Relaxed point defects in CsDyZnSe3 (Cmcm)

Each is one defect in a periodic cell, named by the atoms that it adds and removes. Nearby atoms may have rearranged, and its site needn't be the most stable one. Unless it was free, the lattice is the bulk crystal's, which may come from another functional.

Ca in place of one Dy atom (CaCs8Dy7Se24Zn8, charge +1), relaxed in r2SCAN+rVV10:
48
Lattice="6.1774 7.8966 0 4.1183 0 10.8751 10.2957 -7.8966 0" pbc="T T T"
Dy 4.171 0.014 0.007
Ca 0.507 0.059 0.009
Se 14.426 -1.173 0.36
Se 6.173 -1.931 0.644
Se 10.143 -2.035 0.665
Se 8.419 5.91 0.714
Cs 12.374 -4.095 2.748
Zn 6.168 -0.661 2.73
Zn 10.209 -0.728 2.748
Se 8.228 0.827 2.699
Se 12.236 0.816 2.687
Se 4.147 0.882 2.73
Cs 6.249 3.816 2.745
Se 10.379 -7.001 2.763
Zn 2.126 -0.676 2.75
Zn 14.441 -0.43 2.757
Cs 10.314 3.799 2.824
Cs 8.173 -4.148 2.858
Se 14.415 -1.878 4.68
Se 6.179 -1.876 4.819
Se 10.27 -1.934 4.827
Se 8.26 6.034 4.856
Dy 8.23 0.004 5.438
Dy 12.319 -0.034 5.419
Dy 16.478 0.004 5.425
Dy 4.152 0.027 5.454
Se 6.21 1.933 6.014
Se 10.309 1.871 6.043
Se 14.376 1.868 6.025
Se 12.334 -6.017 6.202
Cs 8.319 4.148 8.003
Cs 10.23 -3.803 8.096
Cs 14.423 -3.845 8.104
Se 12.328 -0.891 8.136
Se 4.233 -0.809 8.146
Zn 18.552 0.426 8.119
Zn 10.288 0.654 8.133
Zn 14.33 0.652 8.095
Zn 6.252 0.765 8.134
Cs 12.331 4.124 8.091
Se 16.371 -0.887 8.155
Se 8.242 -0.832 8.151
Se 10.324 1.916 10.216
Se 14.285 1.949 10.177
Se 6.404 2.077 10.177
Se 18.502 1.179 10.517
Dy 12.218 -0.021 10.86
Dy 15.97 -0.047 10.858
